Relaxed point defects in Ga2ZnSiN4 (Pmn21)

Each is one defect in a periodic cell, named by the atoms that it adds and removes. Nearby atoms may have rearranged, and its site needn't be the most stable one. Unless it was free, the lattice is the bulk crystal's, which may come from another functional.

N in place of one Zn atom (Ga16N33Si8Zn7, charge +1), loosely relaxed in r2SCAN:
64
Lattice="6.3091 5.3704 -5.1044 6.3091 -5.3704 -5.1044 -6.3091 5.3704 -5.1044" pbc="T T T"
N 6.299 4.347 -13.587
Ga 4.738 3.583 -12.737
Ga 7.887 3.646 -12.745
Si 3.156 6.198 -12.719
N 9.465 0.97 -11.062
N 3.155 1.022 -11.027
N 1.262 3.558 -10.858
N 5.038 3.568 -10.852
N 7.785 3.598 -10.792
N 3.159 6.128 -10.752
N 1.426 8.946 -10.811
N 6.305 0.728 -10.716
Ga 7.891 1.741 -10.197
Ga 1.579 1.785 -10.227
Ga 4.729 1.787 -10.226
Si 6.365 4.429 -10.211
N 3.158 4.791 -10.053
Ga 1.49 7.128 -10.15
N 3.158 4.819 -8.559
N 6.319 -1.022 -8.484
N -0.032 4.365 -8.469
N 6.343 4.366 -8.467
N 1.742 1.773 -8.283
N 4.568 1.773 -8.283
N -1.737 7.126 -8.282
N 9.463 -0.792 -8.159
N 3.155 -0.711 -8.18
N -1.763 1.713 -8.188
N 8.074 1.714 -8.188
N 1.705 7.175 -8.238
Zn 0.011 0.848 -7.669
Zn 6.3 0.848 -7.669
Si 3.155 0.953 -7.666
Ga 1.544 3.599 -7.74
Ga 4.767 3.599 -7.739
Si 3.157 6.427 -7.695
Ga 7.879 -1.789 -7.632
Ga 4.732 -1.723 -7.64
Ga -1.601 3.589 -7.648
Ga 7.912 3.589 -7.647
Zn -0.025 6.237 -7.642
N 3.155 1.028 -5.928
N 1.434 3.634 -5.779
N 4.875 3.632 -5.778
N 4.829 -1.77 -5.686
N -1.425 3.577 -5.707
N 6.314 -4.645 -5.611
N 0.032 0.727 -5.627
N 6.279 0.726 -5.627
Ga 4.729 -3.629 -5.093
Si 6.253 -0.944 -5.108
Zn 3.152 -0.831 -5.092
Ga 1.592 1.789 -5.124
Ga 4.719 1.787 -5.123
Si 0.002 4.43 -5.119
Si 6.307 4.428 -5.118
Zn -3.154 4.52 -5.109
Zn 3.155 4.49 -5.103
Ga -1.487 1.76 -5.045
N 1.739 1.756 -3.179
N 3.155 -0.737 -3.054
N -1.702 1.807 -3.133
Si 3.155 0.939 -2.561
Zn 0.027 0.868 -2.537

N in place of one Zn atom (Ga16N33Si8Zn7, charge +3), loosely relaxed in r2SCAN:
64
Lattice="6.3091 5.3704 -5.1044 6.3091 -5.3704 -5.1044 -6.3091 5.3704 -5.1044" pbc="T T T"
N 6.325 4.376 -13.58
Ga 4.769 3.602 -12.713
Ga 7.894 3.676 -12.722
N 9.469 0.971 -11.119
N 3.177 1.023 -11.009
N 4.987 3.574 -10.842
N 7.809 3.611 -10.782
N 2.999 6.038 -10.832
N 1.451 9.008 -10.836
N 6.308 0.704 -10.703
N 1.683 3.982 -10.676
Ga 1.654 1.712 -10.158
Ga 7.881 1.747 -10.237
Ga 4.759 1.812 -10.233
Si 6.334 4.396 -10.23
Ga 1.414 7.242 -10.156
Si 0.036 9.85 -10.2
Si -0.061 4.54 -10.137
N 2.596 4.89 -10.097
N 2.792 4.852 -8.805
N 6.352 -1.045 -8.461
N 6.353 4.371 -8.468
N -0.053 4.38 -8.432
N 4.579 1.738 -8.275
N 1.746 1.757 -8.255
N -1.741 7.148 -8.256
N 1.671 7.206 -8.261
N 9.508 -0.771 -8.238
N 3.182 -0.721 -8.155
N -1.779 1.726 -8.198
N 8.049 1.731 -8.231
Ga 4.759 -1.75 -7.662
Ga 7.969 -1.748 -7.718
Zn 6.326 0.809 -7.674
Si 9.429 0.838 -7.709
Ga 1.477 3.548 -7.688
Ga 7.959 3.61 -7.679
Si 3.12 6.459 -7.747
Zn -0.014 0.849 -7.65
Si 3.168 0.937 -7.629
Ga 5.03 3.407 -7.602
Ga -1.622 3.586 -7.628
Si -3.143 6.321 -7.648
Zn -0.046 6.265 -7.604
N 3.156 1.026 -5.897
N 1.434 3.608 -5.759
N 5.014 -1.798 -5.724
N -1.426 3.543 -5.692
N 4.922 3.648 -5.734
N 6.352 -4.584 -5.61
N 0.02 0.71 -5.619
N 6.25 0.787 -5.611
Zn 3.164 4.496 -5.181
Ga 4.741 -3.627 -5.107
Zn 3.192 -0.848 -5.106
Ga -1.509 1.705 -5.072
Ga 1.575 1.763 -5.097
Ga 4.684 1.811 -5.064
Si 0.005 4.412 -5.112
Zn -3.116 4.512 -5.085
N -1.723 1.767 -3.175
N 3.178 -0.716 -3.072
N 1.733 1.776 -3.124
Zn 0.013 0.865 -2.544

N in place of one Zn atom (Ga16N33Si8Zn7, charge -1), loosely relaxed in r2SCAN:
64
Lattice="6.3091 5.3704 -5.1044 6.3091 -5.3704 -5.1044 -6.3091 5.3704 -5.1044" pbc="T T T"
N 6.294 4.349 -13.57
Ga 7.887 3.611 -12.781
Ga 4.701 3.638 -12.706
N 9.464 0.985 -11.072
N 3.157 6.671 -11.133
N 3.156 1.024 -11.014
N 1.25 3.545 -10.872
N 5.004 3.582 -10.819
N 7.764 3.626 -10.831
N 1.393 8.989 -10.812
N 6.302 0.741 -10.737
Ga 7.875 1.772 -10.254
Ga 1.599 1.82 -10.203
Ga 4.71 1.816 -10.196
Si 6.338 4.438 -10.208
Ga 1.589 7.103 -10.244
N 3.163 4.176 -9.623
N 6.321 -1.018 -8.481
N -0.006 4.356 -8.473
N 6.323 4.358 -8.459
N 1.73 1.73 -8.255
N 4.587 1.727 -8.25
N -1.722 1.765 -8.325
N 8.035 1.767 -8.325
N -1.739 7.149 -8.255
N 1.732 7.125 -8.29
N 3.154 -0.732 -8.19
N 9.463 -0.704 -8.169
N 3.178 4.589 -8.233
Ga 4.734 -1.756 -7.674
Zn 6.334 0.845 -7.673
Zn -0.017 0.85 -7.672
Si 3.156 0.928 -7.652
Si 9.465 0.984 -7.67
Ga 1.546 3.55 -7.663
Ga -1.591 3.59 -7.653
Zn -0.011 6.233 -7.664
Si 3.163 6.345 -7.707
Ga 7.91 -1.74 -7.621
Ga 4.78 3.542 -7.644
Ga 7.906 3.589 -7.646
Si -3.152 6.322 -7.649
N 3.155 1.034 -5.911
N 4.825 -1.738 -5.722
N -1.393 3.623 -5.716
N 1.429 3.625 -5.724
N 4.882 3.618 -5.71
N 6.315 -4.639 -5.625
N 0.018 0.737 -5.621
N 6.292 0.733 -5.624
Ga 4.745 -3.598 -5.151
Si 6.274 -0.943 -5.12
Zn 3.143 -0.845 -5.1
Ga -1.586 1.742 -5.14
Ga 1.572 1.78 -5.101
Ga 4.739 1.775 -5.092
Si 6.304 4.445 -5.103
Zn -3.154 4.498 -5.138
Si 0.004 4.451 -5.115
Zn 3.155 4.51 -5.093
N -1.721 1.761 -3.185
N 1.747 1.775 -3.164
N 3.157 -0.72 -3.059
Zn 0.022 0.867 -2.551

N in place of one Zn atom (Ga16N33Si8Zn7, charge -3), loosely relaxed in r2SCAN:
64
Lattice="6.3091 5.3704 -5.1044 6.3091 -5.3704 -5.1044 -6.3091 5.3704 -5.1044" pbc="T T T"
N 6.313 4.385 -13.606
Ga 4.704 3.645 -12.826
Ga 7.872 3.623 -12.778
Si 3.147 6.327 -12.753
N 3.143 6.552 -11.079
N 3.109 0.928 -11.042
N 9.443 1.149 -10.959
N 5.216 3.575 -11.022
N 1.229 3.549 -10.871
N 7.831 3.671 -10.833
N 1.393 8.967 -10.812
N 6.265 0.746 -10.698
Si 6.422 4.492 -10.256
Ga 1.617 1.844 -10.223
Ga 7.832 1.819 -10.202
Ga 1.587 7.088 -10.199
Ga 4.615 1.754 -10.149
N 4 3.57 -10.045
N -0.052 4.361 -8.453
N 6.359 4.395 -8.52
N 6.3 -1.027 -8.449
N -1.73 1.772 -8.269
N 1.751 1.771 -8.262
N 8.023 1.771 -8.273
N -1.771 7.139 -8.294
N 3.134 -0.731 -8.17
N 9.444 -0.701 -8.214
N 4.616 1.64 -8.156
N 1.702 7.156 -8.242
Ga 4.574 3.649 -8.135
N 3.04 4.69 -7.816
Zn 0.001 0.873 -7.678
Ga 1.546 3.625 -7.666
Ga 4.714 -1.761 -7.642
Ga 7.91 -1.734 -7.599
Zn 6.334 0.84 -7.618
Si 3.155 0.933 -7.623
Ga -1.608 3.597 -7.618
Ga 7.865 3.598 -7.637
Zn -0.046 6.256 -7.643
Si 3.108 6.331 -7.592
N 3.12 1.041 -5.885
N 4.895 3.632 -5.759
N 4.823 -1.71 -5.699
N -1.433 3.61 -5.677
N 1.369 3.626 -5.692
N 6.307 -4.621 -5.621
N 6.297 0.734 -5.584
N 0.023 0.79 -5.627
Zn 3.166 4.546 -5.267
Ga 4.736 1.829 -5.163
Ga 4.75 -3.56 -5.101
Si 6.279 -0.942 -5.103
Zn 3.172 -0.819 -5.079
Ga -1.615 1.716 -5.094
Ga 1.564 1.826 -5.076
Si -0.024 4.444 -5.078
Si 6.28 4.439 -5.144
Zn -3.19 4.471 -5.107
N 3.141 -0.739 -3.06
N -1.769 1.756 -3.14
N 1.729 1.776 -3.146
Si 3.138 0.934 -2.56
Zn -0.013 0.863 -2.542

N in place of one Zn atom (Ga16N33Si8Zn7, charge -5), loosely relaxed in r2SCAN:
64
Lattice="6.3091 5.3704 -5.1044 6.3091 -5.3704 -5.1044 -6.3091 5.3704 -5.1044" pbc="T T T"
N 6.287 4.373 -13.538
Ga 4.7 3.62 -12.719
Ga 7.872 3.617 -12.743
N 3.15 7.317 -11.649
N 9.463 1.116 -11.1
N 3.155 0.995 -11.009
N 1.281 3.489 -10.862
N 5.028 3.488 -10.861
N 7.769 3.703 -10.807
N 6.279 0.679 -10.749
N 1.408 8.986 -10.726
Ga 7.856 1.793 -10.412
Ga 1.566 1.756 -10.217
Ga 4.742 1.756 -10.216
Si 0.015 4.4 -10.199
Si 6.294 4.401 -10.197
Ga 1.783 6.967 -10.204
Si 0.011 9.783 -10.17
N 3.158 5.809 -9.623
N -1.646 1.719 -8.516
N 7.953 1.719 -8.519
N 6.331 -0.997 -8.434
N -0.037 4.299 -8.445
N 6.348 4.297 -8.444
N 1.727 1.709 -8.262
N 4.582 1.709 -8.262
N -1.757 7.116 -8.257
N 3.155 -0.728 -8.161
N 9.463 -0.71 -8.188
N 1.616 7.18 -8.119
Si 9.463 1.025 -7.928
Si 3.158 6.201 -7.917
Zn -0.044 0.855 -7.664
Zn 6.353 0.855 -7.665
Zn -0.031 6.186 -7.675
Ga 4.747 -1.753 -7.637
Ga 7.918 -1.752 -7.616
Si 3.155 0.928 -7.643
Ga -1.677 3.44 -7.557
Ga 7.99 3.437 -7.552
Ga 1.555 3.559 -7.648
Ga 4.755 3.56 -7.649
Si -3.154 6.281 -7.646
N 3.155 4.46 -7.508
N 3.155 1.042 -5.903
N 4.847 -1.665 -5.701
N 1.339 3.538 -5.66
N 4.971 3.538 -5.66
N 6.337 -4.69 -5.644
N -0.046 0.706 -5.62
N 6.357 0.705 -5.619
N -1.407 3.614 -5.625
Zn 3.155 4.539 -5.373
Ga 4.761 -3.576 -5.308
Zn 3.153 -0.854 -5.063
Ga -1.78 1.601 -5.1
Ga 1.52 1.739 -5.086
Ga 4.79 1.739 -5.086
Si -0.01 4.411 -5.067
Zn -3.154 4.451 -5.107
N 1.759 1.745 -3.153
N 3.155 -0.746 -3.043
N -1.612 1.812 -3.015
Zn 0.032 0.814 -2.57

N in place of one Zn atom (Ga16N33Si8Zn7, charge +2, atomic moments summing to 0.8 μB), loosely relaxed in r2SCAN:
64
Lattice="6.3091 5.3704 -5.1044 6.3091 -5.3704 -5.1044 -6.3091 5.3704 -5.1044" pbc="T T T"
N 6.312 4.367 -13.601
Ga 4.759 3.594 -12.752
Ga 7.893 3.655 -12.749
N 9.47 0.977 -11.095
N 3.169 1.029 -11.02
N 5.018 3.553 -10.864
N 7.793 3.599 -10.795
N 3.032 6.066 -10.818
N 1.44 8.991 -10.834
N 6.306 0.702 -10.703
N 1.663 3.919 -10.639
Ga 7.888 1.735 -10.216
Ga 1.65 1.786 -10.173
Ga 4.751 1.776 -10.219
Si 6.357 4.422 -10.221
Ga 1.468 7.194 -10.168
Si -0.02 4.542 -10.137
N 2.827 4.727 -10.118
N 3.003 4.732 -8.618
N 6.328 4.376 -8.479
N 6.342 -1.031 -8.443
N -0.044 4.381 -8.425
N 1.738 1.771 -8.254
N 4.563 1.77 -8.277
N -1.745 7.144 -8.284
N 1.682 7.187 -8.258
N 9.495 -0.772 -8.201
N 3.177 -0.718 -8.159
N -1.777 1.731 -8.189
N 8.055 1.726 -8.216
Ga 4.757 3.598 -7.762
Ga 4.746 -1.761 -7.656
Ga 7.949 -1.741 -7.66
Si 9.439 0.841 -7.657
Zn 0 0.854 -7.666
Zn 6.29 0.862 -7.67
Ga 1.515 3.588 -7.682
Ga 7.905 3.604 -7.673
Si 3.114 6.397 -7.738
Si 3.16 0.948 -7.643
Ga -1.619 3.6 -7.63
Zn -0.038 6.264 -7.624
N 3.149 1.026 -5.905
N 4.889 3.678 -5.799
N 5.017 -1.787 -5.713
N -1.434 3.546 -5.686
N 1.433 3.616 -5.745
N 6.356 -4.576 -5.608
N 0.018 0.719 -5.633
N 6.261 0.787 -5.62
Ga 4.74 -3.622 -5.093
Zn 3.207 -0.846 -5.11
Ga -1.539 1.693 -5.074
Ga 1.571 1.775 -5.097
Ga 4.7 1.836 -5.12
Si 0.001 4.405 -5.095
Zn -3.142 4.519 -5.094
Zn 3.16 4.499 -5.135
Si 6.327 4.47 -5.131
N -1.735 1.762 -3.164
N 3.154 -0.722 -3.073
N 1.727 1.785 -3.126
Si 3.159 0.949 -2.556
Zn 0.006 0.868 -2.546

N in place of one Zn atom (Ga16N33Si8Zn7, charge +4, atomic moments summing to 0.7 μB), loosely relaxed in r2SCAN:
64
Lattice="6.3091 5.3704 -5.1044 6.3091 -5.3704 -5.1044 -6.3091 5.3704 -5.1044" pbc="T T T"
N 6.326 4.38 -13.585
Ga 4.76 3.597 -12.817
Ga 7.898 3.672 -12.747
N 9.466 0.98 -11.108
N 3.168 1.037 -11.009
N 5.116 3.5 -10.9
N 7.76 3.59 -10.801
N 3.02 6.03 -10.837
N 1.448 9.008 -10.836
N 6.312 0.699 -10.708
N 1.683 3.968 -10.678
Ga 1.642 1.726 -10.153
Ga 4.757 1.718 -10.206
Ga 7.883 1.727 -10.221
Si 6.394 4.461 -10.18
Ga 1.412 7.241 -10.156
Si 0.034 9.856 -10.21
Si -0.071 4.536 -10.136
N 2.604 4.881 -10.102
N 2.84 4.824 -8.787
N 6.346 -1.036 -8.457
N 6.345 4.383 -8.452
N -0.052 4.38 -8.432
N 4.57 1.746 -8.275
N 1.74 1.759 -8.252
N -1.735 7.138 -8.264
N 1.677 7.196 -8.264
N 9.503 -0.769 -8.223
N 3.179 -0.718 -8.155
N -1.776 1.728 -8.188
N 8.045 1.727 -8.229
Ga 4.755 -1.748 -7.661
Ga 7.955 -1.745 -7.71
Zn 6.318 0.814 -7.665
Si 9.432 0.847 -7.699
Zn -0.009 0.857 -7.651
Ga 1.478 3.551 -7.686
Ga 7.957 3.603 -7.671
Si -3.149 6.326 -7.651
Si 3.126 6.454 -7.736
Si 3.156 0.939 -7.625
Ga 4.994 3.428 -7.606
Ga -1.626 3.592 -7.63
Zn -0.032 6.255 -7.616
N 3.147 1.02 -5.893
N 1.434 3.616 -5.76
N 4.989 -1.792 -5.719
N -1.435 3.555 -5.695
N 4.915 3.651 -5.735
N 6.348 -4.577 -5.605
N 0.009 0.727 -5.615
N 6.257 0.78 -5.616
Zn 3.159 4.499 -5.179
Ga 4.737 -3.623 -5.093
Zn 3.206 -0.843 -5.107
Ga -1.52 1.732 -5.062
Ga 1.578 1.784 -5.091
Ga 4.688 1.804 -5.082
Si 0.002 4.402 -5.106
Zn -3.129 4.512 -5.085
N -1.723 1.77 -3.168
N 3.166 -0.711 -3.08
N 1.729 1.782 -3.125
Zn 0.01 0.883 -2.53

N in place of one Zn atom (Ga16N33Si8Zn7, charge -2, atomic moments summing to 0.7 μB), loosely relaxed in r2SCAN:
64
Lattice="6.3091 5.3704 -5.1044 6.3091 -5.3704 -5.1044 -6.3091 5.3704 -5.1044" pbc="T T T"
N 6.287 4.388 -13.607
Ga 7.844 3.612 -12.781
Ga 4.68 3.662 -12.838
N 3.148 6.547 -11.075
N 3.054 0.874 -11.03
N 9.425 1.128 -10.99
N 5.029 3.955 -10.982
N 1.298 3.563 -10.841
N 7.738 3.665 -10.835
N 1.366 8.952 -10.817
N 6.267 0.743 -10.719
Ga 1.573 1.81 -10.218
Ga 7.827 1.818 -10.202
Si 6.432 4.615 -10.218
Ga 1.584 7.077 -10.202
Ga 4.594 1.474 -10.088
N 4.301 3.311 -10.033
N 6.302 -1.025 -8.461
N -0.039 4.356 -8.457
N 6.359 4.44 -8.5
N -1.739 1.775 -8.278
N 1.752 1.773 -8.26
N 8.014 1.783 -8.277
N -1.766 7.151 -8.251
N 3.111 -0.744 -8.159
N 9.426 -0.685 -8.226
N 1.698 7.151 -8.25
N 4.594 1.604 -8.141
Ga 4.636 3.61 -8.009
N 3.087 4.697 -7.991
Ga 4.708 -1.756 -7.652
Zn -0.002 0.897 -7.684
Ga 1.587 3.645 -7.695
Zn -0.032 6.241 -7.669
Ga 7.904 -1.726 -7.594
Zn 6.344 0.834 -7.61
Si 3.126 0.914 -7.6
Si 9.45 0.972 -7.649
Ga -1.601 3.601 -7.634
Ga 7.869 3.612 -7.64
Si 3.118 6.325 -7.629
N 3.123 1.023 -5.865
N 4.873 3.62 -5.786
N 4.839 -1.722 -5.708
N -1.426 3.628 -5.69
N 1.407 3.664 -5.718
N 6.281 -4.625 -5.622
N 6.295 0.725 -5.584
N 0.072 0.882 -5.63
Zn 3.166 4.566 -5.214
Ga 4.727 -3.568 -5.109
Si 6.295 -0.951 -5.102
Zn 3.155 -0.851 -5.094
Ga -1.606 1.745 -5.104
Ga 4.736 1.809 -5.143
Ga 1.604 1.876 -5.069
Zn -3.22 4.408 -5.1
Si -0.002 4.435 -5.094
Si 6.264 4.435 -5.15
N -1.767 1.776 -3.153
N 3.144 -0.737 -3.076
N 1.737 1.793 -3.137
Zn -0.018 0.904 -2.537
Si 3.128 0.928 -2.55

N in place of one Zn atom (Ga16N33Si8Zn7, charge -4, atomic moments summing to 0.8 μB), loosely relaxed in r2SCAN:
64
Lattice="6.3091 5.3704 -5.1044 6.3091 -5.3704 -5.1044 -6.3091 5.3704 -5.1044" pbc="T T T"
N 6.281 4.373 -13.552
Ga 7.871 3.632 -12.75
Ga 4.7 3.615 -12.722
N 3.154 7.179 -11.472
N 9.464 1.091 -11.102
N 3.155 0.987 -11.011
N 1.278 3.49 -10.869
N 5.031 3.49 -10.869
N 7.778 3.682 -10.809
N 1.386 8.981 -10.756
N 6.305 0.696 -10.745
Ga 7.877 1.791 -10.356
Ga 1.568 1.758 -10.223
Ga 4.742 1.758 -10.223
Si 0.007 4.391 -10.209
Si 6.303 4.391 -10.209
Ga 1.713 6.941 -10.186
Si -0.004 9.789 -10.185
N 3.155 5.682 -9.611
N -0.023 4.317 -8.454
N 6.334 4.317 -8.454
N 6.337 -0.998 -8.447
N -1.678 1.746 -8.447
N 7.988 1.746 -8.448
N 1.725 1.715 -8.267
N 4.584 1.714 -8.267
N -1.752 7.114 -8.264
N 3.155 -0.728 -8.173
N 9.464 -0.705 -8.184
N 1.648 7.197 -8.177
Si 3.154 6.235 -7.89
Si 9.464 1.016 -7.836
Zn -0.04 0.856 -7.671
Si 3.155 0.928 -7.655
Zn 6.349 0.856 -7.672
Ga 1.558 3.559 -7.658
Ga 4.753 3.559 -7.658
N 3.156 4.484 -7.653
Zn -0.015 6.205 -7.671
Ga 7.919 -1.755 -7.618
Ga 4.748 -1.74 -7.646
Ga -1.628 3.499 -7.576
Ga 7.938 3.498 -7.575
Si -3.154 6.284 -7.646
N 3.155 1.033 -5.913
N 4.841 -1.689 -5.705
N -1.385 3.611 -5.653
N 1.38 3.56 -5.675
N 4.931 3.559 -5.674
N 6.314 -4.674 -5.641
N -0.022 0.696 -5.627
N 6.332 0.697 -5.627
Ga 4.742 -3.579 -5.251
Zn 3.155 4.548 -5.304
Zn 3.155 -0.852 -5.067
Ga -1.712 1.569 -5.082
Ga 1.537 1.746 -5.096
Ga 4.773 1.745 -5.095
Zn -3.154 4.432 -5.122
Si 0.004 4.419 -5.081
N 1.753 1.743 -3.16
N -1.648 1.825 -3.074
N 3.155 -0.752 -3.037
Zn 0.015 0.835 -2.567

N in place of one Ga atom (Ga15N33Si8Zn8, charge +2), loosely relaxed in r2SCAN:
64
Lattice="6.3091 5.3704 -5.1044 6.3091 -5.3704 -5.1044 -6.3091 5.3704 -5.1044" pbc="T T T"
N 6.328 4.374 -13.568
Ga 4.731 3.621 -12.774
Ga 7.901 3.604 -12.743
N 9.49 1.008 -11.007
N 3.139 6.329 -11.01
N 2.776 1.19 -10.946
N 1.406 3.199 -10.767
N 4.888 3.611 -10.831
N 7.733 3.616 -10.803
N 1.459 8.955 -10.821
N 6.228 0.743 -10.72
N 1.536 1.781 -10.474
Ga 4.676 1.818 -10.178
Ga 7.86 1.762 -10.212
Si -0.049 4.343 -10.165
Si 6.309 4.439 -10.217
Zn 3.177 4.464 -10.203
Ga 1.584 7.102 -10.189
Si 0.122 9.817 -10.18
N 6.306 -1.026 -8.452
N -0.018 4.329 -8.451
N 6.307 4.372 -8.464
N -1.748 1.749 -8.259
N 8.035 1.749 -8.265
N 1.719 1.757 -8.278
N 4.573 1.775 -8.256
N 9.441 -0.752 -8.158
N 3.155 -0.723 -8.174
N 3.143 4.634 -8.183
N -1.782 7.131 -8.222
N 1.722 7.126 -8.241
Ga 4.712 -1.771 -7.669
Ga 7.889 -1.809 -7.728
Zn 0.015 0.887 -7.697
Si 3.162 0.941 -7.68
Zn 6.308 0.854 -7.664
Si 9.445 0.922 -7.655
Ga 1.581 3.6 -7.681
Ga 4.729 3.625 -7.653
Ga 7.881 3.587 -7.67
Zn -0.02 6.221 -7.657
Si 3.149 6.302 -7.652
Ga -1.606 3.598 -7.635
N 3.158 1.065 -5.93
N 4.854 -1.76 -5.718
N -0.013 0.734 -5.655
N -1.465 3.628 -5.694
N 1.398 3.634 -5.73
N 4.964 3.702 -5.703
N 6.631 -4.419 -5.587
N 6.356 0.636 -5.616
Ga 1.541 1.787 -5.17
Ga 4.737 -3.561 -5.082
Zn 3.133 -0.827 -5.104
Ga -1.59 1.756 -5.116
Ga 4.765 1.778 -5.102
Si -0.03 4.439 -5.102
Zn -3.189 4.525 -5.087
Zn 3.151 4.507 -5.111
N -1.741 1.751 -3.155
N 1.68 1.76 -3.238
N 3.138 -0.705 -3.017
Zn -0.008 0.882 -2.637
Si 3.056 0.97 -2.605

N in place of one Ga atom (Ga15N33Si8Zn8, charge -2), loosely relaxed in r2SCAN:
64
Lattice="6.3091 5.3704 -5.1044 6.3091 -5.3704 -5.1044 -6.3091 5.3704 -5.1044" pbc="T T T"
N 6.31 4.351 -13.596
Ga 4.741 3.589 -12.782
Ga 7.894 3.609 -12.786
Si 3.174 6.304 -12.76
N 9.474 1.045 -11.01
N 3.159 6.36 -11.011
N 1.39 3.606 -10.78
N 4.907 3.599 -10.834
N 7.724 3.599 -10.839
N 1.406 8.946 -10.827
N 6.348 0.727 -10.678
Ga 4.712 1.742 -10.216
Ga 7.904 1.763 -10.205
Si -0.039 4.414 -10.156
Si 6.316 4.42 -10.222
Zn 3.197 4.471 -10.211
Ga 1.571 7.121 -10.206
N 1.081 2.366 -10.139
N 6.315 4.312 -8.49
N 6.338 -1.044 -8.427
N -0.015 4.407 -8.418
N 4.592 1.747 -8.259
N 8.06 1.746 -8.254
N -1.724 1.759 -8.256
N -1.712 7.131 -8.298
N 1.745 7.126 -8.263
N 3.151 -0.723 -8.173
N 9.481 -0.732 -8.175
N 3.159 4.65 -8.176
N 1.748 1.809 -8.069
Ga 4.718 -1.766 -7.663
Ga 7.945 -1.836 -7.663
Zn 6.318 0.847 -7.656
Zn 0.056 0.893 -7.749
Si 3.15 0.956 -7.653
Ga 4.729 3.59 -7.654
Ga 7.903 3.598 -7.658
Ga -1.586 3.607 -7.625
Ga 1.577 3.611 -7.635
Si -3.109 6.283 -7.63
Zn -0.007 6.254 -7.613
Si 3.172 6.319 -7.64
N -2.972 6.289 -5.982
N 3.18 0.965 -5.893
N 4.872 -1.744 -5.72
N 4.872 3.527 -5.717
N -1.399 3.598 -5.687
N 1.441 3.632 -5.671
N 0.006 0.713 -5.627
N 6.321 0.702 -5.614
Ga 4.862 -3.598 -5.101
Zn 3.145 -0.887 -5.113
Ga 4.746 1.722 -5.108
Ga -1.554 1.762 -5.112
Ga 1.593 1.756 -5.142
Si 0.015 4.428 -5.076
Si 6.28 4.413 -5.146
Zn 3.194 4.534 -5.131
Zn -3.236 4.608 -5.109
N 1.772 1.726 -3.186
N -1.736 1.766 -3.178
N 3.155 -0.759 -3.101
Zn 0.04 0.847 -2.57
N -0.22 0.568 -0.687

N in place of one Ga atom (Ga15N33Si8Zn8, charge -4), loosely relaxed in r2SCAN:
64
Lattice="6.3091 5.3704 -5.1044 6.3091 -5.3704 -5.1044 -6.3091 5.3704 -5.1044" pbc="T T T"
N 6.299 4.301 -13.602
Ga 4.709 3.594 -12.769
Ga 7.896 3.601 -12.776
N 3.235 0.941 -11.081
N 3.196 6.45 -11.053
N 9.482 1.048 -11.017
N 1.596 3.882 -11.003
N 4.916 3.579 -10.829
N 7.729 3.599 -10.827
N 1.393 8.917 -10.809
N 6.312 0.762 -10.66
Zn 3.255 4.56 -10.255
Ga 4.646 1.737 -10.208
Ga 7.897 1.755 -10.206
Si 6.307 4.404 -10.204
Ga 1.58 7.086 -10.208
Si 0.071 4.318 -10.133
N 1.127 2.935 -9.882
N 6.322 -1.031 -8.479
N 6.299 4.276 -8.475
N -0.133 4.531 -8.362
N 8.049 1.74 -8.259
N -1.724 1.784 -8.291
N 1.756 7.123 -8.257
N 3.162 -0.761 -8.169
N 9.498 -0.706 -8.226
N 4.535 1.719 -8.245
N 3.182 4.648 -8.205
N -1.74 7.147 -8.246
Ga 1.535 3.495 -7.99
Ga 7.934 -1.853 -7.741
Ga 4.748 -1.78 -7.665
Zn -0.031 0.819 -7.744
Si 9.49 0.946 -7.686
Zn 6.31 0.81 -7.621
N 1.681 1.648 -7.586
Ga -1.602 3.629 -7.611
Ga 4.703 3.566 -7.645
Ga 7.877 3.579 -7.636
Si -3.162 6.29 -7.647
Zn -0.017 6.294 -7.574
Si 3.176 6.299 -7.645
Si 3.162 0.876 -7.539
N 3.308 0.853 -5.802
N 4.921 -1.774 -5.746
N 4.855 3.479 -5.711
N -1.416 3.614 -5.677
N 1.429 3.676 -5.746
N -0.053 0.677 -5.6
N 6.344 0.686 -5.584
Ga 1.611 1.752 -5.399
Si 6.257 4.382 -5.155
Zn 3.159 4.504 -5.176
Ga 4.921 -3.613 -5.143
Zn 3.197 -0.965 -5.069
Ga -1.542 1.781 -5.099
Si 0.026 4.438 -5.119
Zn -3.25 4.601 -5.107
Ga 4.796 1.68 -5.043
N 1.76 1.711 -3.294
N -1.731 1.756 -3.171
N 3.115 -0.776 -3.066
Zn 0.074 0.851 -2.57
N -0.171 0.531 -0.678
